Relaxed structures from a DFT study of interstitial H near the interface of HfO2/SiO2 on Si(001)

They can include metastable forms and reference structures, such as a clean host or a free molecule. Learned potentials proposed many of the starting structures, and made any amorphous part.

A periodic cell (H5Hf33O130Si122, charge +1), relaxed in r2SCAN:
290
Lattice="10.8885 0 0 0 10.8885 0 1.0762 -0.3654 37.9438" pbc="T T T"
O 2.861 2.738 0.15
O 8.324 8.123 0.203
Si 9.471 9.276 0.245
Si 4.042 3.862 0.269
Si 1.596 1.741 0.404
Si 2.013 7.053 0.356
Si 4.113 9.397 0.403
Si 7.522 1.806 0.548
Si 7.207 6.977 0.479
Si 9.193 3.589 0.59
Si 0.253 8.155 1.527
Si 2.834 0.06 1.602
Si 5.685 2.789 1.639
Si 8.496 0.03 1.701
Si 3.039 5.471 1.706
Si 5.642 8.205 1.731
Si 0.109 2.775 1.845
Si 8.317 5.393 1.785
Si 4.282 1.387 2.962
Si 9.795 6.803 2.983
Si 1.537 9.54 2.987
Si 7.045 9.583 3.033
Si 6.935 4.112 3.147
Si 1.572 4.168 3.058
Si 4.351 6.814 3.115
Si 9.792 1.305 3.184
Si 5.64 0.037 4.373
Si 2.94 2.747 4.366
Si 8.358 2.717 4.432
Si 0.223 5.499 4.43
Si 2.921 8.199 4.376
Si 8.414 8.176 4.358
Si 0.265 -0.042 4.486
Si 5.653 5.478 4.524
Si 1.618 1.383 5.782
Si 6.99 1.374 5.774
Si 4.262 4.091 5.794
Si 9.742 4.101 5.767
Si 7.068 6.846 5.795
Si 1.577 6.854 5.773
Si 9.742 9.508 5.79
Si 4.295 9.553 5.753
Si 8.367 0.009 7.112
Si 0.224 2.74 7.128
Si 5.649 2.743 7.135
Si 2.917 5.481 7.131
Si 5.671 8.202 7.132
Si 2.964 0.028 7.157
Si 8.4 5.458 7.159
Si 0.216 8.168 7.158
Si 4.327 1.394 8.521
Si 9.727 1.371 8.471
Si 1.57 4.128 8.493
Si 7.01 4.093 8.5
Si 4.305 6.817 8.486
Si 9.752 6.818 8.531
Si 1.579 9.539 8.495
Si 7.029 9.558 8.505
Si 11.067 -0.013 9.833
Si 2.962 2.793 9.838
Si 5.702 0.046 9.884
Si 8.365 2.716 9.855
Si 5.656 5.457 9.866
Si 11.099 5.457 9.893
Si 2.959 8.191 9.859
Si 8.377 8.19 9.873
Si 1.567 1.389 11.076
Si 9.701 4.085 11.209
Si 1.607 6.83 11.225
Si 7.004 6.831 11.217
Si 4.366 9.53 11.206
Si 7.058 1.366 11.301
Si 4.321 4.112 11.274
Si 9.71 9.551 11.268
Si 2.973 0.119 12.437
Si 11.084 2.663 12.462
Si 2.967 5.514 12.622
Si 8.351 5.476 12.574
Si 5.707 8.198 12.639
Si 11.082 8.176 12.608
Si 8.349 -0.042 12.733
Si 5.696 2.739 12.653
Si 1.543 4.042 13.746
Si 1.799 9.476 13.674
Si 9.834 1.308 13.949
Si 4.323 1.326 13.951
Si 7.004 4.155 14.011
Si 9.73 6.806 13.966
Si 4.261 6.943 14.026
Si 7.016 9.483 14.185
Si 2.663 2.518 15.085
Si 10.943 5.177 15.104
Si 8.699 2.983 15.18
Si 5.846 5.784 15.348
Si 3.323 8.784 15.296
Si 5.128 10.425 15.283
Si 8.247 7.852 15.493
O 1.702 1.279 15.556
O 9.841 4.067 15.675
O 7.058 6.775 15.797
Si 11.104 0.71 15.892
H 0.838 5.807 16.188
O 3.039 3.345 16.426
O 11.322 10.058 16.39
O 8.085 2.219 16.481
H 5.404 -0.025 16.68
O 5.089 5.414 16.732
O 2.568 8.555 16.747
H 10.548 1.456 17.037
O 8.923 8.122 16.965
Si 1.327 9.288 17.533
O 6.411 3.536 17.91
Si 7.805 2.715 18.008
Si 2.557 3.399 17.977
O 9.994 5.905 17.969
O 1.024 3.973 18.061
Si 5.276 4.661 18.151
Si 9.784 7.495 18.211
O 11.243 8.206 18.224
O 9.179 3.47 18.469
O 2.649 1.908 18.566
Si 10.457 4.489 18.645
O 1.942 10.286 18.637
O 3.78 4.244 18.653
O 7.427 1.475 18.94
O 5.931 5.588 19.297
Si 2.05 0.762 19.528
O 9.004 7.744 19.628
O 11.434 1.266 19.885
O 6.648 10.063 19.976
O 10.689 4.743 20.207
Si 7.511 0.538 20.25
O 9.111 0.26 20.423
Si 6.381 5.196 20.814
O 2.919 0.567 20.862
Si 10.368 1.033 21.058
O 7.822 4.529 21.062
Si 9.191 7.999 21.23
Hf 5.985 8.805 21.329
O 5.275 4.161 21.43
O 6.385 6.669 21.51
O 7.057 1.215 21.634
O 10.371 8.957 21.567
O 3.24 5.757 21.658
Hf 9.701 4.466 21.84
O 10.017 2.423 21.887
O 4.131 8.229 21.852
O 9.31 6.585 22.073
O 1.537 7.695 22.149
O 7.856 8.585 22.055
O 2.848 3.138 22.154
Si 3.879 4.366 22.19
O 11.019 0.281 22.337
Si 3.004 7.187 22.363
O 5.369 10.289 22.576
Hf 3.143 1.035 22.787
O 11.284 4.815 23.138
Hf 0.683 9.234 23.124
Hf 7.576 6.651 23.341
O 2.573 9.956 23.279
Hf 6.569 0.857 23.534
O 4.893 1.964 23.58
O 1.581 1.813 23.724
O 3.83 4.602 23.845
O 6.463 5.019 23.811
O 8.852 4.87 23.942
Hf 10.425 1.54 23.964
O 8.399 1.988 23.995
O 3.342 7.215 24.037
O 5.87 7.631 24.026
Hf 4.424 9.205 24.134
Hf 1.836 3.829 24.172
Hf 10.423 6.034 24.735
O 11.455 7.83 24.657
O 10.63 10.604 24.734
O 8.729 7.461 24.787
O 6.211 10.156 24.887
O 3.705 0.338 25.047
Hf 7.491 3.612 25.009
Hf 5.03 5.93 24.978
O 10.992 3.077 25.254
O 6.573 1.679 25.539
O 1.374 5.482 25.461
Hf 4.532 2.205 25.719
O 2.707 3.012 25.895
O 5.577 4.017 25.92
Hf 2.148 7.319 26.01
O 3.707 8.776 26.03
O 6.692 6.277 26.313
O 3.752 6.028 26.502
O 8.594 9.775 26.518
O 9.784 5.997 26.607
Hf 6.81 -0.242 26.756
O 1.446 0.78 26.848
Hf 8.291 7.593 26.784
Hf 10.512 10.424 26.791
O 7.986 3.762 26.9
O 1.272 9.123 26.865
Hf 3.009 10.478 26.905
O 9.914 1.457 27.027
Hf 0.93 2.719 27.158
O 4.681 0.893 27.345
O 6.489 8.819 27.553
Hf 6.501 4.922 27.887
O 9.966 7.949 28.016
O 1.934 6.904 28.066
O 7.255 1.138 28.185
O 10.38 3.917 28.2
O 2.234 3.793 28.317
Hf 8.866 2.498 28.374
O 4.898 3.671 28.445
Hf 3.371 5.474 28.49
O 8.015 6.178 28.543
Hf 9.947 5.858 28.749
O 5.216 6.393 28.842
O 2.763 9.723 28.862
O 10.611 10.337 28.872
Hf 0.827 8.516 28.974
Hf 5.588 1.884 29.2
O 0.915 1.872 29.345
O 7.29 3.476 29.399
Hf 5.759 8.333 29.387
O 5.398 10.488 29.653
O 3.72 1.511 29.895
O 11.06 6.943 30.111
Hf 2.347 2.974 30.2
O 9.267 1.883 30.269
O 2.897 5.117 30.377
O 7.373 8.21 30.368
Hf 3.595 10.366 30.517
Hf 10.89 0.494 30.582
O 9.53 4.669 30.739
O 4.397 8.476 30.887
O 0.918 9.367 30.881
O 5.845 2.503 31.234
Hf 7.92 3.249 31.389
O 1.935 0.865 31.604
O 1.049 3.694 31.654
Si 7.703 8.411 31.936
Si 10.57 4.51 31.957
O 3.497 3.387 32.068
O 7.066 4.931 32.076
Hf 11.157 7.873 32.132
O 9.165 7.852 32.202
O 9.874 0.097 32.275
O 2.389 7.217 32.256
O 7.453 9.959 32.311
Si 4.825 2.602 32.508
Hf 2.509 5.19 32.455
O 7.803 1.716 32.632
O 11.228 5.822 32.62
O 3.201 9.843 32.696
O 6.494 7.595 32.755
Si 8.401 0.253 32.918
O 4.25 1.122 32.887
O 4.717 5.948 32.944
Si 2.737 0.48 32.99
Hf 4.05 7.959 32.952
O 9.755 3.599 33.065
Si 6.367 5.943 33.089
O 5.435 3.317 33.843
O 11.194 8.721 33.927
O 1.918 0.783 34.315
O 2.426 5.203 34.421
O 8.257 0.071 34.544
O 7.178 5.841 34.506
Si 9.975 3.445 34.722
O 3.408 7.624 34.816
O 11.499 2.889 35.074
O 9.251 7.472 35.246
O 3.481 2.544 35.337
O 8.783 2.518 35.262
O 9.632 4.918 35.284
Si 1.948 1.963 35.436
Si 5.107 2.8 35.368
Si 2.435 6.46 35.433
Si 10.75 8.141 35.355
O 6.193 1.575 35.527
Si 8.478 6.064 35.464
Si 7.806 1.248 35.551
O 11.818 6.989 35.742
O 5.435 3.81 36.614
O 10.8 9.231 36.597
O 1.856 1.277 36.908
O 2.869 5.892 36.901
O 7.86 6 36.971
O 8.153 0.786 37.056
H 5.84 9.606 37.141
H 10.766 3.656 37.213
O 4.108 7.894 37.879

A periodic cell (H5Hf33O130Si122, net moment 1 μB), relaxed in r2SCAN:
290
Lattice="10.8885 0 0 0 10.8885 0 1.0762 -0.3654 37.9438" pbc="T T T"
O 2.863 2.732 0.13
O 8.326 8.115 0.183
Si 9.471 9.269 0.249
Si 4.043 3.856 0.274
Si 1.601 1.735 0.407
Si 2.013 7.048 0.362
Si 4.112 9.388 0.406
Si 7.209 6.973 0.483
Si 7.522 1.799 0.555
Si 9.193 3.58 0.593
Si 0.252 8.148 1.529
Si 2.836 0.053 1.602
Si 5.685 2.782 1.641
Si 8.495 0.021 1.703
Si 3.039 5.464 1.709
Si 5.643 8.197 1.733
Si 0.112 2.767 1.845
Si 8.318 5.387 1.784
Si 4.281 1.38 2.966
Si 9.794 6.796 2.987
Si 1.54 9.531 2.987
Si 7.045 9.575 3.038
Si 6.937 4.105 3.147
Si 1.572 4.16 3.063
Si 4.352 6.805 3.119
Si 9.794 1.296 3.186
Si 5.639 0.03 4.376
Si 2.94 2.74 4.369
Si 8.358 2.709 4.431
Si 0.224 5.493 4.432
Si 2.922 8.191 4.378
Si 8.414 8.168 4.362
Si 5.656 5.468 4.526
Si 0.268 10.836 4.484
Si 1.619 1.371 5.782
Si 6.99 1.367 5.776
Si 4.262 4.084 5.797
Si 9.742 4.093 5.769
Si 1.577 6.849 5.777
Si 7.068 6.838 5.799
Si 4.294 9.545 5.758
Si 9.745 9.5 5.79
Si 8.372 0.001 7.107
Si 0.223 2.726 7.122
Si 5.647 2.733 7.137
Si 2.918 5.475 7.13
Si 5.671 8.194 7.133
Si 2.964 0.019 7.162
Si 8.402 5.451 7.161
Si 0.215 8.162 7.162
Si 4.329 1.382 8.529
Si 9.728 1.363 8.474
Si 1.569 4.113 8.483
Si 7.008 4.085 8.501
Si 4.3 6.815 8.49
Si 9.754 6.809 8.538
Si 1.578 9.531 8.504
Si 7.036 9.553 8.499
Si 11.064 -0.017 9.836
Si 2.958 2.785 9.835
Si 5.71 0.028 9.879
Si 8.362 2.708 9.855
Si 11.107 5.435 9.883
Si 5.652 5.452 9.861
Si 2.958 8.182 9.866
Si 8.377 8.188 9.873
Si 1.568 1.385 11.083
Si 9.696 4.081 11.207
Si 1.592 6.811 11.221
Si 6.993 6.832 11.214
Si 4.356 9.546 11.208
Si 7.057 1.356 11.301
Si 4.316 4.108 11.27
Si 9.714 9.538 11.275
Si 2.961 0.094 12.426
Si 11.074 2.655 12.459
Si 5.686 2.733 12.643
Si 2.968 5.511 12.622
Si 8.346 5.481 12.561
Si 5.686 8.191 12.636
Si 11.114 8.169 12.582
Si 8.355 -0.044 12.735
Si 1.534 4.036 13.742
Si 1.679 9.581 13.726
Si 4.303 1.323 13.931
Si 9.731 6.822 13.937
Si 9.816 1.328 13.969
Si 6.989 4.164 13.995
Si 4.242 6.947 14.052
Si 7.001 9.483 14.174
Si 2.659 2.513 15.084
Si 10.925 5.185 15.081
Si 8.679 3.005 15.155
Si 3.263 8.796 15.245
Si 5.84 5.788 15.324
Si 5.092 10.412 15.253
Si 8.243 7.85 15.475
O 1.704 1.295 15.614
O 9.817 4.091 15.675
O 7.061 6.768 15.792
Si 11.087 0.747 15.904
H 0.817 5.812 16.171
O 3.058 3.354 16.421
O 8.059 2.255 16.472
O 11.253 10.123 16.497
H 5.37 -0.041 16.653
O 5.112 5.397 16.728
O 2.538 8.599 16.732
H 10.531 1.54 17.02
O 8.921 8.113 16.959
Si 1.313 9.311 17.545
Si 7.812 2.72 18.002
Si 2.568 3.403 17.963
O 6.411 3.531 17.985
O 9.997 5.908 17.984
O 1.033 3.974 18.062
Si 5.277 4.667 18.15
Si 9.786 7.501 18.2
O 11.244 8.209 18.244
O 9.185 3.47 18.481
O 2.661 1.914 18.568
Si 10.465 4.488 18.633
O 3.78 4.253 18.657
O 1.954 10.272 18.68
O 7.465 1.459 18.927
O 5.916 5.611 19.304
Si 2.061 0.768 19.522
O 9.005 7.747 19.63
O 11.446 1.28 19.891
O 6.663 10.064 19.978
Si 7.527 0.541 20.242
O 10.698 4.733 20.205
O 9.122 0.255 20.448
Si 6.376 5.199 20.806
O 2.929 0.587 20.867
Si 10.383 1.036 21.058
O 7.821 4.539 21.069
Si 9.194 7.997 21.226
Hf 5.994 8.801 21.312
O 5.277 4.161 21.434
O 6.378 6.667 21.52
O 7.06 1.222 21.625
O 10.364 8.959 21.589
O 3.246 5.762 21.663
Hf 9.707 4.469 21.825
O 10.024 2.422 21.898
O 4.141 8.236 21.881
O 9.317 6.585 22.077
O 7.854 8.577 22.054
O 2.843 3.148 22.163
Si 3.882 4.37 22.189
O 1.543 7.7 22.152
O 11.043 0.287 22.337
Si 3.008 7.189 22.37
O 5.388 10.282 22.57
Hf 3.14 1.04 22.782
O 11.284 4.818 23.14
Hf 0.689 9.239 23.126
Hf 7.578 6.643 23.335
O 2.581 9.961 23.283
Hf 6.573 0.859 23.52
O 4.895 1.962 23.574
O 1.586 1.819 23.733
O 3.835 4.603 23.848
O 6.464 5.013 23.818
O 8.853 4.871 23.948
Hf 10.43 1.545 23.957
O 8.402 1.987 23.997
O 3.342 7.212 24.045
O 5.875 7.623 24.042
Hf 4.435 9.201 24.123
Hf 1.839 3.834 24.17
Hf 10.425 6.037 24.73
O 11.457 7.834 24.66
O 10.631 10.608 24.732
O 8.728 7.46 24.786
O 6.217 10.157 24.882
Hf 7.497 3.611 25.01
Hf 5.034 5.928 24.982
O 3.711 0.341 25.053
O 10.993 3.079 25.256
O 6.574 1.679 25.535
O 1.375 5.485 25.462
Hf 4.535 2.204 25.713
O 2.711 3.016 25.896
O 5.581 4.016 25.929
Hf 2.152 7.322 26.008
O 3.711 8.778 26.026
O 6.696 6.277 26.32
O 3.754 6.028 26.505
O 8.599 9.774 26.518
O 9.786 5.999 26.606
Hf 6.816 -0.238 26.747
O 1.451 0.78 26.847
Hf 8.295 7.591 26.781
Hf 10.518 10.424 26.787
O 7.99 3.761 26.902
O 1.277 9.125 26.866
Hf 3.016 10.479 26.901
O 9.919 1.457 27.029
Hf 0.935 2.72 27.155
O 4.685 0.898 27.346
O 6.489 8.826 27.552
Hf 6.505 4.921 27.89
O 9.969 7.95 28.016
O 1.939 6.907 28.067
O 7.259 1.139 28.183
O 10.384 3.917 28.199
O 2.236 3.796 28.316
Hf 8.871 2.499 28.374
O 4.9 3.677 28.456
Hf 3.376 5.476 28.491
O 8.02 6.177 28.546
Hf 9.952 5.859 28.747
O 5.22 6.397 28.844
O 2.77 9.724 28.862
O 10.616 10.338 28.871
Hf 0.831 8.516 28.973
Hf 5.592 1.883 29.2
O 0.92 1.872 29.345
O 7.295 3.474 29.4
Hf 5.76 8.337 29.384
O 5.403 10.494 29.657
O 3.722 1.513 29.892
O 11.065 6.941 30.109
Hf 2.351 2.976 30.198
O 9.272 1.883 30.268
O 2.899 5.118 30.377
O 7.375 8.212 30.363
Hf 3.599 10.369 30.518
Hf 10.895 0.494 30.581
O 9.534 4.668 30.737
O 4.401 8.478 30.886
O 0.92 9.366 30.881
O 5.847 2.504 31.234
Hf 7.924 3.248 31.391
O 1.939 0.863 31.602
O 1.052 3.692 31.653
Si 7.707 8.409 31.933
Si 10.573 4.508 31.956
O 3.501 3.386 32.066
O 7.068 4.931 32.072
Hf 11.161 7.872 32.135
O 9.169 7.848 32.193
O 9.877 0.096 32.272
O 2.392 7.216 32.254
O 7.458 9.956 32.308
Si 4.827 2.601 32.509
Hf 2.511 5.189 32.457
O 7.806 1.711 32.624
O 11.232 5.82 32.618
O 3.202 9.841 32.695
O 6.498 7.593 32.751
Si 8.404 0.25 32.918
O 4.253 1.118 32.879
O 4.721 5.948 32.94
Si 2.739 0.478 32.99
Hf 4.052 7.957 32.954
O 9.755 3.597 33.062
Si 6.371 5.941 33.089
O 5.438 3.315 33.843
O 11.191 8.722 33.925
O 1.918 0.781 34.312
O 2.433 5.203 34.419
O 8.259 0.069 34.541
O 7.181 5.838 34.502
Si 9.977 3.442 34.723
O 3.41 7.622 34.811
O 11.503 2.886 35.064
O 9.252 7.469 35.235
O 3.482 2.541 35.324
O 8.782 2.514 35.251
O 9.633 4.917 35.277
Si 1.95 1.959 35.438
Si 5.109 2.798 35.371
Si 2.437 6.457 35.437
Si 10.749 8.141 35.356
O 6.194 1.57 35.519
Si 8.48 6.063 35.467
Si 7.808 1.244 35.555
O 11.818 6.984 35.726
O 5.438 3.807 36.612
O 10.804 9.226 36.596
O 1.86 1.272 36.904
O 2.867 5.89 36.901
O 7.86 5.997 36.968
O 8.158 0.783 37.054
H 5.839 9.594 37.14
H 10.756 3.638 37.208
O 4.107 7.886 37.872

A periodic cell (H5Hf33O130Si122, charge -1), relaxed in r2SCAN:
290
Lattice="10.8885 0 0 0 10.8885 0 1.0762 -0.3654 37.9438" pbc="T T T"
O 2.865 2.736 0.127
O 8.329 8.117 0.176
Si 9.471 9.275 0.239
Si 4.043 3.863 0.268
Si 1.603 1.739 0.407
Si 2.015 7.054 0.357
Si 4.116 9.391 0.389
Si 7.522 1.803 0.548
Si 7.21 6.977 0.478
Si 9.196 3.582 0.581
Si 0.255 8.156 1.517
Si 2.842 0.056 1.588
Si 5.688 2.79 1.63
Si 8.5 0.027 1.692
Si 3.043 5.471 1.7
Si 5.646 8.204 1.72
Si 0.114 2.774 1.837
Si 8.323 5.39 1.771
Si 4.287 1.384 2.949
Si 1.576 4.167 3.049
Si 9.8 6.801 2.969
Si 1.545 9.537 2.973
Si 7.049 9.581 3.021
Si 6.943 4.11 3.135
Si 4.358 6.812 3.106
Si 9.798 1.3 3.173
Si 2.944 2.745 4.349
Si 8.419 8.172 4.339
Si 5.645 0.035 4.357
Si 8.363 2.713 4.417
Si 0.229 5.5 4.415
Si 2.928 8.197 4.361
Si 5.662 5.474 4.509
Si 0.275 10.842 4.468
Si 9.749 4.099 5.748
Si 4.303 9.551 5.736
Si 1.625 1.379 5.762
Si 6.995 1.369 5.757
Si 4.267 4.087 5.775
Si 7.076 6.844 5.776
Si 1.583 6.854 5.756
Si 9.751 9.501 5.766
Si 2.971 0.026 7.132
Si 8.379 0.001 7.083
Si 0.231 2.736 7.103
Si 5.65 2.735 7.112
Si 2.925 5.479 7.106
Si 8.409 5.458 7.135
Si 0.222 8.166 7.137
Si 5.681 8.199 7.108
Si 9.735 1.365 8.443
Si 4.331 1.385 8.502
Si 1.579 4.121 8.464
Si 7.015 4.089 8.466
Si 4.311 6.819 8.459
Si 9.763 6.812 8.511
Si 1.588 9.538 8.469
Si 7.047 9.552 8.476
Si 5.714 0.029 9.843
Si 11.08 -0.008 9.8
Si 8.363 2.708 9.814
Si 2.969 2.792 9.814
Si 5.663 5.453 9.826
Si 2.969 8.19 9.824
Si 11.114 5.442 9.859
Si 8.39 8.185 9.85
Si 1.576 1.392 11.059
Si 4.334 4.116 11.244
Si 9.7 4.072 11.164
Si 1.605 6.827 11.181
Si 7.008 6.818 11.182
Si 4.369 9.544 11.172
Si 9.734 9.55 11.235
Si 7.048 1.366 11.258
Si 2.989 0.102 12.384
Si 11.07 2.656 12.43
Si 8.356 5.453 12.526
Si 11.137 8.18 12.541
Si 5.696 2.74 12.626
Si 2.975 5.521 12.576
Si 5.701 8.181 12.589
Si 8.361 -0.025 12.664
Si 1.532 4.063 13.695
Si 1.702 9.607 13.719
Si 4.295 1.345 13.917
Si 9.807 1.317 13.942
Si 9.745 6.812 13.86
Si 7.036 4.121 13.997
Si 4.276 6.916 14.01
Si 7.04 9.477 14.089
Si 2.626 2.55 15.062
Si 10.944 5.223 15.059
Si 0.601 0.162 15.165
Si 8.746 2.984 15.186
Si 3.358 8.802 15.17
Si 5.157 10.424 15.172
Si 5.859 5.757 15.283
Si 8.269 7.833 15.39
O 1.592 1.396 15.582
O 9.857 4.111 15.646
O 7.05 6.786 15.676
H 0.829 5.875 16.135
O 2.998 3.398 16.396
O 8.177 2.25 16.526
O 11.297 10.204 16.544
H 5.431 -0.06 16.581
O 5.153 5.404 16.708
O 2.67 8.733 16.666
O 8.978 8.078 16.796
Si 1.396 9.323 17.524
Si 2.515 3.487 17.947
O 6.416 3.509 17.939
Si 7.871 2.787 18.027
O 9.996 6.124 18.003
O 1.016 4.121 18.068
Si 5.295 4.659 18.129
O 0.593 8.083 18.129
Si 9.804 7.861 18.269
O 9.178 3.643 18.475
O 2.595 1.996 18.553
O 3.784 4.283 18.617
Si 10.441 4.722 18.615
H 9.575 9.313 18.596
O 2.024 10.303 18.664
O 7.566 1.54 18.991
O 5.94 5.573 19.308
Si 2.043 0.808 19.48
O 8.99 7.492 19.799
O 11.408 1.261 19.855
O 6.684 10.107 20.01
O 10.691 4.82 20.218
Si 7.535 0.592 20.284
O 9.096 0.278 20.61
O 2.914 0.657 20.836
Si 6.37 5.188 20.823
Si 10.41 1.05 21.079
O 7.816 4.554 21.141
Si 9.189 7.941 21.309
Hf 6.023 8.789 21.297
O 5.258 4.153 21.443
O 6.988 1.293 21.631
O 6.343 6.645 21.552
O 3.24 5.776 21.674
O 10.298 8.981 21.685
Hf 9.724 4.494 21.814
O 10.07 2.442 21.928
O 4.164 8.241 21.925
O 1.552 7.736 22.138
O 7.824 8.522 22.129
O 2.804 3.173 22.168
Si 3.863 4.376 22.195
O 11.14 0.319 22.335
O 9.37 6.584 22.27
Si 3.007 7.204 22.378
O 5.439 10.248 22.576
Hf 3.093 1.06 22.753
Hf 0.696 9.257 23.132
O 11.273 4.82 23.168
O 2.606 9.981 23.279
Hf 7.543 6.614 23.372
Hf 6.552 0.863 23.513
O 4.85 1.938 23.577
O 1.593 1.843 23.782
O 3.82 4.597 23.86
O 6.432 4.98 23.854
Hf 10.43 1.566 23.957
O 8.393 1.967 24.011
O 8.83 4.844 24.018
O 3.314 7.207 24.058
O 5.85 7.593 24.101
Hf 4.437 9.193 24.122
Hf 1.827 3.853 24.195
Hf 10.391 6.061 24.713
O 11.444 7.853 24.665
O 10.624 10.625 24.735
O 8.682 7.458 24.827
O 6.194 10.154 24.899
Hf 7.484 3.597 25.031
Hf 5.008 5.912 25.012
O 3.691 0.335 25.101
O 10.976 3.073 25.28
O 6.546 1.674 25.539
O 1.339 5.498 25.475
Hf 4.506 2.193 25.713
O 2.695 3.032 25.931
O 5.559 4.005 25.977
Hf 2.126 7.326 26.012
O 3.688 8.772 26.033
O 6.668 6.271 26.357
O 3.719 6.021 26.526
O 8.587 9.775 26.533
O 9.775 6.013 26.616
Hf 6.807 -0.236 26.747
Hf 8.271 7.585 26.801
Hf 10.505 10.429 26.785
O 1.437 0.78 26.873
O 7.969 3.754 26.93
O 1.256 9.126 26.881
Hf 3.006 10.475 26.911
O 9.903 1.455 27.049
Hf 0.919 2.719 27.164
O 4.666 0.914 27.375
O 6.466 8.835 27.567
Hf 6.482 4.912 27.911
O 9.945 7.951 28.043
O 1.911 6.908 28.082
O 7.24 1.137 28.196
O 10.366 3.913 28.214
O 2.207 3.806 28.34
Hf 8.853 2.497 28.384
O 4.869 3.69 28.509
Hf 3.353 5.483 28.506
O 8.006 6.16 28.569
Hf 9.94 5.858 28.743
O 5.195 6.406 28.862
O 2.755 9.71 28.881
O 10.6 10.341 28.88
Hf 11.698 8.516 28.98
Hf 5.569 1.88 29.206
O 0.904 1.872 29.369
O 7.272 3.462 29.419
Hf 5.739 8.342 29.392
O 5.382 10.493 29.68
O 3.701 1.507 29.915
O 11.046 6.938 30.125
Hf 2.339 2.977 30.206
O 9.252 1.876 30.285
O 2.876 5.126 30.398
O 7.357 8.212 30.37
Hf 3.575 10.365 30.53
Hf 10.876 0.493 30.587
O 9.516 4.656 30.753
O 4.385 8.475 30.905
O 0.903 9.363 30.892
O 5.832 2.49 31.25
Hf 7.906 3.239 31.397
O 1.922 0.852 31.621
O 1.038 3.685 31.668
Si 7.689 8.407 31.938
Si 10.557 4.499 31.966
O 3.486 3.384 32.078
O 7.052 4.926 32.078
Hf 11.143 7.863 32.13
O 9.149 7.846 32.206
O 9.862 0.09 32.286
O 2.372 7.212 32.268
O 7.439 9.954 32.318
Si 4.811 2.595 32.517
Hf 2.49 5.184 32.463
O 7.791 1.709 32.645
O 11.213 5.811 32.631
O 3.19 9.835 32.716
O 6.483 7.59 32.759
Si 8.389 0.246 32.925
O 4.234 1.118 32.904
Si 2.723 0.472 33.004
O 4.707 5.944 32.954
Hf 4.036 7.952 32.957
O 9.744 3.588 33.075
Si 6.356 5.938 33.092
O 5.427 3.313 33.848
O 11.183 8.718 33.924
O 1.904 0.775 34.328
O 2.417 5.198 34.43
O 7.171 5.836 34.505
O 8.243 0.062 34.551
Si 9.965 3.438 34.731
O 3.397 7.621 34.822
O 11.491 2.884 35.075
O 9.244 7.467 35.237
O 3.47 2.543 35.332
O 8.771 2.51 35.266
O 9.622 4.913 35.286
Si 1.94 1.959 35.444
Si 5.098 2.798 35.373
Si 2.425 6.456 35.44
Si 10.742 8.14 35.353
O 6.181 1.569 35.529
Si 8.47 6.062 35.466
Si 7.794 1.24 35.558
O 11.806 6.984 35.737
O 5.432 3.814 36.607
O 10.796 9.233 36.587
O 1.853 1.272 36.91
O 2.859 5.888 36.904
O 7.85 6.001 36.968
O 8.145 0.775 37.057
H 5.84 9.593 37.12
H 10.764 3.641 37.2
O 4.112 7.887 37.86
